Relaxed structures: amorphous SiO2/HfO2 with an oxide layer of 75% Ge and 25% Sn

Each slab has the added oxide between SiO2 below and HfO2 above. Learned potentials melted, quenched and relaxed it. DFT then relaxed only its middle, for up to 12 steps.

A slab (Ge6Hf24O112Si24Sn2), relaxed in r2SCAN:
168
Lattice="10.5 0 0 0 10.5 0 0 0 29" pbc="T T F"
O 7.487 4.775 5.169
O 4.785 4.361 5.278
O 6.222 2.207 5.441
O 2.153 3.563 5.638
O 9.976 4.324 5.602
O 9.567 6.902 5.634
Si 6.265 3.812 5.727
O 0.274 1.742 5.928
Si 8.825 5.439 5.932
O 1.538 8.068 5.854
O 9.984 9.557 6.023
O 6.051 10.086 6.001
O 8.296 1.01 6.095
Si 0.625 3.317 6.172
Si 3.409 4.463 6.161
O 2.889 5.972 6.183
O 4.306 8.141 6.258
Si 6.728 1.001 6.425
Si 10.488 8.053 6.372
Si 9.77 0.587 6.515
Si 2.859 7.511 6.622
Si 5.507 8.925 7.004
O 6.395 3.799 7.348
O 8.242 5.737 7.418
O 6.797 7.999 7.442
O 0.604 3.731 7.726
O 3.838 4.085 7.695
O 0.049 7.833 8.024
O 9.853 0.628 8.122
O 6.477 1.127 8.053
Si 7.15 6.618 8.235
O 2.609 7.785 8.206
O 4.895 9.647 8.322
Si 5.287 4.387 8.357
O 5.663 5.964 8.423
Si 5.535 0.372 9.128
Si 1.274 8.085 9.057
O 1.414 1.671 9.198
Si 0.866 3.201 9.186
Si 0.323 0.489 9.412
O 1.129 9.617 9.543
O 7.813 6.875 9.709
O 4.423 1.389 9.768
O 5.348 3.823 9.864
O 1.995 4.061 9.931
O 10.006 3.268 10.078
O 1.319 7.159 10.35
O 6.413 10.289 10.378
O 9.992 0.815 10.784
Si 4.753 2.642 10.776
Si 8.33 6.966 11.259
Si 10.01 2.334 11.436
Si 2.09 3.82 11.534
O 9.753 6.192 11.534
O 8.579 8.548 11.608
O 5.936 1.967 11.698
O 3.567 3.165 11.749
Si 0.824 6.552 11.756
Si 6.099 0.329 11.863
O 0.982 2.739 12.114
O 1.774 5.275 12.129
O 7.221 6.274 12.213
O 8.758 2.726 12.334
O 4.802 10.146 12.489
O 7.382 0.47 12.912
O 1.048 7.614 12.966
O 6.444 3.888 13.174
Sn 9.033 9.647 13.16
O 10.349 0.526 13.372
Ge 7.372 2.401 13.391
Si 6.817 5.436 13.546
O 5.504 6.12 14.179
Ge 4.372 10.469 14.197
O 5.123 1.605 14.325
O 2.679 0.088 14.492
Si 1.521 7.219 14.512
O 8.08 5.356 14.563
O 1.08 5.665 14.669
O 3.136 7.242 14.694
O 8.534 8.587 14.659
Hf 1.044 1.252 14.804
O 5.195 9.134 14.928
O 8.076 2.334 15.008
O 2.724 2.69 15.25
Si 4.375 6.379 15.325
O 0.202 3.201 15.394
O 0.681 8.132 15.513
Ge 4.499 2.763 15.603
O 3.758 4.888 15.732
Hf 8.932 4.098 15.785
Sn 1.8 4.372 15.917
O 6.04 3.412 16.081
O 0.143 0.498 16.231
Hf 9.351 7.957 16.344
Ge 5.927 8.815 16.521
O 5.022 7.07 16.629
O 6.833 10.391 16.582
O 9.796 5.854 16.653
O 4.567 1.56 16.957
O 7.325 7.709 16.952
Hf 6.805 1.73 17.129
O 8.174 4.113 17.661
O 1.28 4.526 17.837
O 9.298 9.288 17.812
O 4.772 9.437 17.816
O 8.64 1.596 18.014
O 1.728 1.804 18.005
O 1.765 9.804 18.085
Hf 10.471 0.541 18.249
Hf 3.366 0.559 18.26
Hf 6.811 5.754 18.298
O 5.209 4.623 18.404
Ge 10.339 5.744 18.412
O 0.799 7.153 18.582
O 8.807 6.623 18.861
O 6.417 2.334 19.155
O 3.65 2.127 19.537
Hf 8.502 3.073 19.515
Hf 1.686 3.23 19.476
O 6.553 7.282 19.523
Hf 8.424 8.562 19.529
O 3.432 7.39 19.603
Hf 1.802 8.47 19.561
Hf 5.011 8.504 19.609
O 10.395 2.095 19.723
Ge 4.898 3.424 19.661
O 10.3 4.604 19.82
O 7.194 4.666 20.024
O 10.318 9.691 20
O 6.899 9.771 19.975
O 3.451 9.98 20.028
O 3.315 4.44 20.086
O 1.627 3.425 21.637
O 5.13 3.422 21.636
O 8.625 3.424 21.635
O 1.632 8.675 21.642
O 5.125 8.673 21.635
O 8.627 8.673 21.638
O 1.627 0.703 21.834
O 5.125 0.701 21.834
O 8.627 0.7 21.832
O 1.628 5.953 21.832
O 5.128 5.95 21.83
O 8.628 5.952 21.832
Hf 3.377 4.838 22.118
Hf 6.877 4.838 22.119
Hf 10.377 4.84 22.119
Hf 3.376 10.088 22.123
Hf 6.875 10.088 22.12
Hf 10.377 10.09 22.123
Hf 1.627 2.176 23.222
Hf 5.127 2.176 23.223
Hf 8.626 2.176 23.22
Hf 1.629 7.424 23.224
Hf 5.128 7.425 23.22
Hf 8.628 7.425 23.223
O 3.375 1.029 23.649
O 6.877 1.03 23.645
O 10.376 1.031 23.647
O 3.378 3.471 23.594
O 6.877 3.472 23.596
O 10.374 3.472 23.593
O 3.379 6.277 23.645
O 6.878 6.279 23.644
O 10.378 6.279 23.646
O 3.38 8.72 23.6
O 6.874 8.721 23.595
O 10.376 8.721 23.598

A slab (Ge6Hf24O112Si24Sn2), relaxed in r2SCAN:
168
Lattice="10.5 0 0 0 10.5 0 0 0 29" pbc="T T F"
O 8.751 1.072 5.103
O 0.899 1.515 5.22
O 9.747 3.645 5.311
O 7.981 8.925 5.381
O 6.188 0.344 5.581
O 3.649 1.097 5.635
O 9.071 6.394 5.587
Si 9.928 2.061 5.691
Si 7.746 10.481 5.821
O 7.373 4.471 5.96
Si 8.949 4.845 6.092
Si 2.13 1.106 6.219
Si 8.864 7.868 6.262
O 10.311 8.581 6.341
Si 5.07 1.144 6.433
O 5.533 2.681 6.6
O 1.906 10.106 6.795
Si 6.373 3.944 7.11
O 9.815 1.931 7.32
O 8.029 0.079 7.426
O 2.064 2.247 7.352
O 5.334 5.141 7.451
Si 0.784 9.171 7.478
O 9.45 4.824 7.649
O 8.181 7.773 7.747
O 4.922 0.519 7.934
O 1.421 7.861 8.164
Si 9.256 0.728 8.259
O 7.304 3.575 8.404
O 10.433 10.126 8.491
O 3.167 4.187 8.6
Si 4.35 5.271 8.72
Si 2.384 2.801 8.815
O 3.718 6.763 8.799
Si 8.433 4.632 8.926
Si 2.112 6.906 9.225
O 7.582 5.941 9.347
Si 8.014 7.497 9.346
Si 4.241 0.527 9.366
O 1.133 5.64 9.426
O 3.178 9.804 9.468
O 3.416 1.871 9.648
O 1.06 3.038 9.666
O 8.889 1.218 9.763
O 6.909 8.514 9.937
O 9.38 4.268 10.174
O 5.009 5.06 10.216
Si 0.494 4.421 10.277
O 5.451 0.24 10.386
O 9.311 7.577 10.356
O 2.154 7.657 10.644
Si 3.119 8.92 10.817
Si 5.925 9.296 10.96
O 4.597 8.387 11.159
Si 9.197 0.851 11.312
O 9.057 9.78 11.569
O 0.177 1.301 11.849
O 0.941 4.62 11.796
Si 5.069 5.237 11.825
Si 9.43 8.245 11.855
O 2.494 9.819 11.997
O 8.136 1.558 12.319
O 6.259 6.248 12.262
O 6.542 9.568 12.394
O 5.377 3.785 12.472
O 3.656 5.767 12.452
O 0.387 8.246 12.541
O 8.546 7.486 12.969
Si 1.649 9.042 13.145
O 5.367 1.269 13.426
Ge 0.813 4.279 13.479
Ge 0.609 1.282 13.56
Ge 7.05 6.939 13.657
O 2.656 7.916 13.72
O 9.626 4.486 13.833
Si 3.03 6.337 13.832
Si 8.153 1.455 13.938
O 1.547 2.723 13.867
Ge 5.511 2.885 13.939
Ge 5.95 10.082 13.989
O 1.212 10.256 14.137
O 1.747 5.473 14.297
O 7.385 2.891 14.393
O 9.658 1.565 14.504
O 6.154 8.198 14.458
O 7.475 0.202 14.663
O 7.314 5.632 14.884
O 4.122 6.32 15.029
Ge 8.426 4.279 15.074
O 4.574 10.023 15.087
O 4.913 3.622 15.365
Sn 4.33 8.291 15.94
O 2.459 8.175 16.43
O 9.012 3.666 16.543
Hf 4.964 5.214 16.674
O 5.743 7.144 16.807
O 6.516 4.495 17.761
O 4.022 3.846 18.034
O 3.726 6.285 18.065
O 4.394 9.024 18.097
O 0.723 1.388 18.153
Hf 9.552 2.674 18.24
O 0.814 3.863 18.208
O 0.498 9.145 18.225
O 7.767 9.279 18.224
O 4.085 1.408 18.314
O 7.594 1.757 18.268
O 0.532 6.645 18.295
Hf 2.218 7.888 18.345
O 7.801 6.737 18.381
Sn 2.376 2.624 18.631
Hf 5.763 2.68 18.601
Hf 6.17 8.039 18.602
Hf 9.415 7.99 18.768
O 9.173 4.169 19.525
Hf 0.647 0.021 19.731
Hf 7.688 0.186 19.74
Hf 0.613 5.271 19.736
Hf 7.478 5.285 19.704
Hf 4.169 10.42 19.731
Hf 3.995 5.266 19.801
O 2.433 9.371 19.803
O 9.443 1.451 20.08
O 2.402 4.076 20.105
O 5.792 4.054 20.091
O 5.8 6.66 20.113
O 5.97 9.457 20.065
O 2.351 1.349 20.233
O 5.888 1.412 20.202
O 2.352 6.625 20.204
O 9.375 9.418 20.176
O 9.422 6.608 20.292
O 0.619 0.262 21.872
O 4.12 0.257 21.87
O 7.624 0.256 21.87
O 0.626 5.513 21.877
O 4.118 5.505 21.874
O 7.62 5.507 21.872
O 0.622 2.79 22.063
O 4.121 2.783 22.067
O 7.623 2.783 22.066
O 0.623 8.039 22.066
O 4.121 8.032 22.069
O 7.623 8.033 22.067
Hf 2.369 1.672 22.352
Hf 5.871 1.67 22.354
Hf 9.373 1.671 22.355
Hf 2.371 6.92 22.361
Hf 5.871 6.919 22.357
Hf 9.374 6.922 22.356
Hf 0.623 4.256 23.458
Hf 4.121 4.255 23.457
Hf 7.622 4.254 23.456
Hf 0.623 9.508 23.456
Hf 4.123 9.506 23.454
Hf 7.624 9.506 23.455
O 2.37 0.301 23.825
O 5.871 0.298 23.826
O 9.37 0.299 23.831
O 2.372 5.549 23.837
O 5.87 5.548 23.83
O 9.369 5.548 23.828
O 2.37 3.106 23.881
O 5.872 3.106 23.88
O 9.374 3.107 23.883
O 2.372 8.36 23.884
O 5.872 8.357 23.881
O 9.373 8.357 23.883

A slab (Ge6Hf24O112Si24Sn2), relaxed in r2SCAN:
168
Lattice="10.5 0 0 0 10.5 0 0 0 30" pbc="T T F"
O 8.5 3.417 5.291
O 6.526 1.433 5.809
Si 7.221 2.867 6.211
O 3.839 0.305 6.379
O 5.876 3.805 6.424
Si 9.366 3.855 6.681
Si 5.399 0.698 6.776
O 9.153 5.465 6.833
O 0.466 3.497 6.901
O 6.089 9.77 7.043
O 1.533 9.385 7.23
Si 2.679 0.043 7.527
O 3.312 3.668 7.524
O 8.234 2.994 7.563
O 7.688 7.738 7.621
Si 4.943 3.433 7.734
O 1.906 1.447 7.759
Si 1.785 3.06 7.826
O 5.182 1.82 7.966
Si 8.811 6.591 7.954
O 10.291 7.312 8.146
Si 6.584 8.789 8.211
Si 1.046 8.331 8.409
O 5.242 8.067 8.834
O 5.672 4.279 8.914
O 2.461 7.602 8.852
O 3.459 9.999 8.873
O 8.081 5.749 9.151
O 1.367 3.552 9.322
O 7.314 9.8 9.26
Si 3.756 8.474 9.405
O 0.505 9.265 9.623
Si 6.855 4.932 9.898
O 3.148 5.323 10.253
O 5.866 1.301 10.399
O 3.539 2.733 10.461
Si 2.409 3.895 10.518
Si 6.722 10.445 10.63
O 7.69 3.807 10.718
O 3.633 7.926 10.925
O 6.155 5.843 11.104
Si 0.499 9.566 11.196
O 0.777 0.646 11.344
Si 4.636 1.898 11.284
O 5.705 9.373 11.345
Si 2.997 6.488 11.373
O 9.866 2.597 11.652
O 9.593 8.996 11.748
O 7.799 0.248 11.773
O 1.44 6.533 11.829
O 3.885 0.611 11.934
Si 8.794 3.75 11.9
O 1.63 4.033 11.928
O 9.674 5.109 12.079
O 1.55 8.984 12.278
O 5.242 2.851 12.421
Si 0.149 1.53 12.546
Si 0.728 5.26 12.583
O 3.924 6.027 12.638
Si 5.588 6.069 12.628
Si 4.83 9.954 12.58
Si 8.746 9.908 12.785
O 8.061 3.26 13.256
O 9.678 0.561 13.431
O 3.79 9.057 13.434
O 5.804 7.426 13.463
O 1.225 2.105 13.613
Ge 6.389 3.296 13.647
O 5.845 0.124 13.659
O 6.03 4.979 13.745
Si 2.169 9.079 13.732
O 8.186 8.905 13.92
O 0.761 5.376 14.175
O 2.182 7.761 14.645
O 1.68 10.293 14.64
O 3.63 1.471 14.713
Si 2.016 1.369 14.814
Hf 4.429 7.44 14.974
O 6.145 2.358 15.096
Ge 5.139 0.735 15.151
Ge 8.653 8.469 15.538
O 9.19 6.77 15.702
O 4.822 9.339 15.779
O 3.161 5.861 15.919
Sn 1.233 6.365 15.852
O 1.641 2.043 16.234
O 7.969 4.059 16.167
O 5.564 6.56 16.254
O 9.819 9.507 16.253
Ge 8.969 5.306 16.743
O 7.39 8.903 16.698
O 5.666 0.812 16.858
O 0.221 4.959 17.008
O 4.316 3.168 17.087
O 8.341 1.488 17.235
Hf 6.834 2.683 17.206
Hf 4.509 5.273 17.344
Ge 5.854 9.555 17.327
O 1.163 7.61 17.399
Ge 2.834 2.295 17.494
Sn 8.83 10.211 17.894
O 6.235 4.517 18.131
O 5.025 8.392 18.248
O 3.071 0.779 18.318
O 8.711 5.549 18.473
O 2.214 3.579 18.588
O 6.854 10.206 18.79
O 0.054 0.037 18.857
O 3.861 6.033 19.005
O 9.095 8.473 19.026
Hf 0.825 8.398 19.146
Hf 0.401 4.536 19.263
O 6.879 2.478 19.405
O 10.042 2.857 19.58
O 2.816 8.598 19.605
O 0.186 6.618 19.9
Hf 4.612 7.633 19.925
O 6.54 6.656 20.015
Hf 8.591 6.831 20.002
Hf 6.656 4.433 20.076
Hf 3.092 0.108 20.233
Hf 6.488 0.783 20.445
O 4.526 1.671 20.468
Hf 3.177 3.281 20.509
Hf 10.378 1.14 20.575
O 1.875 1.734 20.672
O 4.975 9.691 20.834
O 8.442 0.394 20.902
O 4.874 4.399 20.924
O 1.565 4.484 20.888
O 8.437 4.921 20.911
O 1.207 9.885 20.927
O 3.175 3.113 22.56
O 6.672 3.117 22.563
O 10.178 3.121 22.558
O 3.177 8.365 22.551
O 6.676 8.369 22.555
O 10.176 8.37 22.559
O 6.678 0.396 22.748
O 10.178 0.397 22.746
O 3.176 5.639 22.747
O 3.178 0.392 22.754
O 6.678 5.644 22.75
O 10.175 5.648 22.757
Hf 1.423 4.529 23.042
Hf 4.926 4.524 23.041
Hf 8.427 4.531 23.044
Hf 1.427 9.779 23.038
Hf 4.928 9.778 23.038
Hf 8.428 9.78 23.038
Hf 3.177 1.862 24.144
Hf 6.678 1.862 24.144
Hf 10.178 1.864 24.14
Hf 3.178 7.112 24.135
Hf 6.678 7.115 24.139
Hf 10.177 7.118 24.144
O 1.423 3.156 24.516
O 4.922 3.157 24.52
O 8.429 3.156 24.514
O 1.429 8.408 24.51
O 4.926 8.407 24.509
O 8.426 8.409 24.512
O 1.426 0.714 24.567
O 4.93 0.715 24.565
O 8.428 0.714 24.566
O 1.429 5.967 24.568
O 4.927 5.966 24.561
O 8.425 5.968 24.573

A slab (Ge6Hf24O112Si24Sn2), relaxed in r2SCAN:
168
Lattice="10.5 0 0 0 10.5 0 0 0 29" pbc="T T F"
O 1.021 2.878 5.295
O 8.848 3.365 5.274
O 9.662 0.844 5.425
O 8.934 8.699 5.422
O 3.728 3.622 5.46
O 1.872 5.429 5.481
O 8.555 5.945 5.504
O 5.6 1.878 5.763
Si 10.038 2.383 5.814
O 6.349 4.383 5.756
Si 2.183 3.877 5.89
Si 7.954 4.515 6.021
O 3.03 7.819 6.109
Si 5.149 3.364 6.208
Si 9.135 7.288 6.223
Si 8.817 10.15 6.157
O 4.617 9.996 6.277
O 7.244 10.468 6.273
Si 1.817 6.752 6.436
O 0.26 7.228 6.401
Si 5.798 0.552 6.653
Si 4.233 8.568 6.943
O 5.679 7.827 7.138
O 10.024 2.492 7.442
O 2.139 3.711 7.511
O 8.171 4.303 7.636
O 8.223 7.359 7.582
O 9.385 9.998 7.658
O 4.959 3.397 7.836
O 2.187 6.271 7.948
O 5.723 0.973 8.235
Si 6.803 7.678 8.307
Si 9.48 3.697 8.384
O 0.044 4.913 8.487
Si 1.66 4.864 8.543
O 3.749 8.803 8.457
O 1.15 9.013 8.455
Si 10.202 9.527 8.939
Si 5.452 2.448 9.028
O 6.612 6.261 9.012
O 6.779 9.013 9.197
Si 2.459 8.647 9.405
O 9.119 2.995 9.798
O 6.458 3.569 9.752
O 9.481 8.429 9.945
O 0.031 0.279 9.975
O 2.122 4.727 10.067
Si 6.122 5.159 10.054
O 4.55 5.439 10.072
O 4.429 2.18 10.269
O 2.552 7.287 10.28
O 2.502 9.843 10.539
Si 3.141 5.822 10.743
Ge 6.34 9.513 10.799
O 6.367 0.737 11.035
O 4.823 8.833 11.281
Si 9.199 2.991 11.401
O 6.883 5.585 11.399
Si 9.08 8.428 11.544
Si 0.346 0.32 11.57
Si 5.118 1.62 11.649
O 10.401 1.949 11.842
O 7.563 8.887 11.828
Si 3.514 9.656 11.824
O 9.586 4.479 11.875
O 10.058 9.556 12.209
O 4.074 0.596 12.327
O 8.02 2.438 12.328
O 3.374 5.682 12.295
O 9.165 7.008 12.319
Ge 8.269 5.513 12.426
O 1.522 0.576 12.718
O 5.588 2.705 12.758
O 2.697 8.652 12.759
O 1.846 3.501 13.197
Ge 0.976 2.08 13.505
Si 7.039 2.998 13.525
O 7.52 4.569 13.713
O 1.234 6.741 13.758
Sn 2.527 5.217 13.976
Ge 2.755 8.348 14.456
O 10.253 1.868 14.685
O 3.78 9.763 14.687
O 3.697 6.932 14.907
O 7.094 2.301 14.961
O 4.092 4.349 15.016
O 8.9 6.641 15.159
Sn 0.316 6.811 15.477
O 2.079 2.171 15.671
O 1.458 8.584 15.686
O 1.476 5.195 15.924
Ge 3.546 2.995 16
O 6.603 5.658 16.033
O 6.216 10.144 16.134
Ge 4.506 10.441 16.062
O 4.738 1.726 16.157
Hf 4.772 6.017 16.493
Si 8.069 6.131 16.475
Hf 0.241 1.952 16.647
Hf 7.007 1.676 16.917
O 8.899 2.517 17.182
O 5.254 7.817 17.199
O 9.006 5.137 17.325
O 3.376 10.12 17.401
O 3.47 4.031 17.465
O 0.361 7.1 17.497
O 8.008 7.432 17.512
O 8.271 10.492 17.518
O 0.553 0.278 17.735
O 2.874 6.994 17.708
Hf 1.615 8.841 17.867
Hf 6.757 9.074 17.931
O 0.686 3.366 18.032
Hf 1.637 5.249 18.078
O 6.174 3.076 18.155
O 5.931 0.52 18.426
O 5.253 5.614 18.53
Hf 9.267 3.806 18.938
Hf 9.448 0.009 19.124
Hf 9.399 7.01 19.102
Hf 4.247 0.099 19.248
Hf 4.635 3.726 19.177
Hf 4.282 7.236 19.196
O 0.169 8.778 19.257
O 0.191 5.426 19.427
O 3.516 1.96 19.536
O 5.473 8.821 19.519
O 2.872 8.917 19.585
O 8.18 8.909 19.603
O 8.679 1.888 19.655
O 3.006 5.311 19.672
O 8.165 5.406 19.699
O 4.219 0.145 21.301
O 9.466 0.142 21.281
O 4.217 3.643 21.3
O 9.466 3.637 21.285
O 4.219 7.139 21.299
O 9.467 7.142 21.283
O 1.691 0.141 21.488
O 6.938 0.138 21.485
O 1.692 3.637 21.491
O 6.937 3.639 21.478
O 1.693 7.142 21.49
O 6.938 7.138 21.475
Hf 2.809 1.889 21.786
Hf 8.055 1.889 21.763
Hf 2.81 5.39 21.783
Hf 8.057 5.389 21.763
Hf 2.807 8.892 21.782
Hf 8.055 8.888 21.762
Hf 0.214 0.139 22.871
Hf 5.474 0.137 22.882
Hf 0.218 3.636 22.873
Hf 5.474 3.638 22.88
Hf 0.218 7.14 22.871
Hf 5.475 7.136 22.878
O 9.424 1.888 23.238
O 9.425 5.39 23.237
O 9.422 8.894 23.236
O 1.366 1.886 23.307
O 4.179 1.893 23.26
O 6.622 1.89 23.296
O 1.365 5.389 23.3
O 4.178 5.39 23.259
O 6.623 5.389 23.294
O 1.363 8.889 23.304
O 4.178 8.892 23.255
O 6.622 8.883 23.296

A slab (Ge6Hf24O112Si24Sn2), relaxed in r2SCAN:
168
Lattice="10.5 0 0 0 10.5 0 0 0 30" pbc="T T F"
O 0.058 4.29 5.495
O 0.013 8.662 5.487
O 9.067 2.102 5.603
O 8.322 10.027 5.565
O 1.52 6.485 5.737
O 8.272 7.332 5.76
O 2.578 8.879 5.826
O 6.614 1.457 5.884
O 2.605 4.09 5.86
O 8.034 4.657 5.957
Si 9.034 8.709 6.136
Si 8.101 0.973 6.239
Si 9.26 3.594 6.164
Si 1.323 4.971 6.234
Si 1.286 8.006 6.215
O 4.821 10.1 6.25
O 4.25 2.17 6.344
O 4.728 7.453 6.381
Si 5.319 1.043 6.74
O 4.949 4.838 6.682
Si 3.943 8.838 6.677
Si 3.852 3.66 6.772
Si 8.076 6.075 6.764
Si 5.199 6.271 7.387
O 6.773 6.34 7.648
O 9.481 3.463 7.781
O 9.29 6.03 7.845
O 1.049 8.034 7.827
O 9.126 8.83 7.761
O 8.233 0.871 7.862
O 1.112 4.947 7.862
O 5.707 0.946 8.33
O 3.523 3.583 8.332
O 3.565 8.89 8.256
Si 10.117 4.784 8.485
O 4.507 6.543 8.834
Si 10.39 8.672 8.763
O 6.2 8.848 8.838
Si 7.152 0.854 9.081
O 1.491 1.993 9.109
Si 4.686 8.175 9.247
O 0.363 10.089 9.351
Si 2.724 2.991 9.609
O 6.872 9.796 9.777
O 10.119 7.69 10.011
Si 0.782 0.93 10.111
O 9.91 4.954 10.059
O 7.431 1.797 10.329
O 3.716 2.067 10.542
O 2.128 4.138 10.609
O 9.99 1.699 10.655
O 4.468 8.332 10.808
Si 9.945 6.371 10.905
O 1.752 0.612 11.387
Si 8.611 1.606 11.441
O 8.508 6.554 11.648
Si 3.217 1.173 11.808
O 0.763 6.147 11.822
Si 1.645 4.779 12.036
O 8.491 0.143 12.104
O 4.167 10.451 12.232
O 5.943 5.273 12.307
Si 4.808 8.976 12.256
O 8.491 2.789 12.504
O 6.377 9.16 12.58
O 0.677 3.738 12.824
O 2.959 5.157 12.911
Ge 7.525 5.798 12.86
O 3.182 2.138 13.132
Si 7.658 9.864 13.236
O 4.222 7.885 13.294
Ge 9.636 3.537 13.601
Hf 4.576 5.995 13.581
O 8.705 5.014 13.888
O 8.615 8.737 13.919
O 6.692 6.74 14.158
O 7.251 0.437 14.392
Ge 4.007 2.022 14.646
O 5.579 2.877 14.837
O 9.756 2.691 15.084
O 4.271 0.391 15.167
Si 9.011 8.544 15.475
O 4.959 5.425 15.646
O 10.128 7.433 15.588
Ge 7.814 0.506 16.039
O 3.355 3.03 15.992
Sn 6.843 6.227 16.065
O 9.281 10.003 16.136
O 2.078 6.966 16.178
Ge 4.969 3.737 16.291
O 0.216 4.969 16.315
O 7.741 7.992 16.395
Si 0.572 6.505 16.547
O 7.641 4.554 16.613
Ge 3.719 10.461 16.778
O 2.039 0.469 16.854
Hf 9.455 3.544 16.89
O 4.046 8.757 16.928
O 7.983 1.916 16.994
O 6.572 10.27 17.096
O 5.581 3.486 17.907
Hf 2.541 7.866 17.91
O 6.355 6.526 17.999
O 0.528 7 18.148
O 4.451 0.754 18.214
O 0.087 2.639 18.376
Hf 6.873 8.586 18.359
O 9.14 4.889 18.625
Hf 1.422 0.979 18.71
Hf 6.478 1.357 18.672
O 3.413 6.309 18.681
Hf 7.104 4.732 18.914
O 2.432 9.605 19.03
Sn 2.516 4.339 19.133
O 7.727 2.837 19.355
O 8.472 7.791 19.356
O 7.611 10.216 19.375
O 10.313 0.366 19.582
O 5.261 8.544 19.603
O 0.698 4.778 20.12
Hf 9.943 6.456 20.149
Hf 9.626 3.338 20.158
Hf 4.06 10.228 20.178
O 5.634 1.122 20.423
O 2.437 1.412 20.366
Hf 4.405 6.708 20.437
Hf 9.296 9.453 20.369
O 5.98 5.213 20.454
O 0.324 8.221 20.657
O 8.496 4.982 20.932
O 3.15 5.118 20.969
O 3.158 8.039 21.193
O 8.7 2.383 21.743
O 0.656 2.949 21.884
O 3.635 0.092 22.057
O 0.441 6.25 22.128
O 8.696 7.33 22.14
O 8.868 10.161 22.196
O 5.279 6.544 22.257
O 6.184 9.919 22.338
Hf 2.072 1.368 22.538
Hf 1.787 4.713 22.502
Hf 6.771 5.026 22.523
Hf 7.213 1.264 22.605
O 6.076 3.104 22.678
Hf 1.679 7.975 22.759
O 1.221 9.944 22.874
O 3.1 3.264 23.029
Hf 7.351 8.448 23.285
Hf 9.77 2.949 23.448
O 2.715 6.17 23.508
O 8.404 4.444 23.57
Hf 9.559 6.257 23.665
Hf 4.559 10.084 23.741
Hf 9.943 10.228 23.907
O 7.281 6.52 23.972
O 3.262 8.498 23.967
O 8.593 1.406 24.113
O 0.591 1.5 24.058
Hf 4.686 2.855 24.111
O 0.367 4.638 24.091
Hf 4.569 6.757 24.072
O 5.877 1.165 24.231
O 0.142 7.917 24.151
O 3.364 1.146 24.271
O 5.647 8.47 24.504
O 5.016 4.805 24.586
O 8.409 9.206 24.678
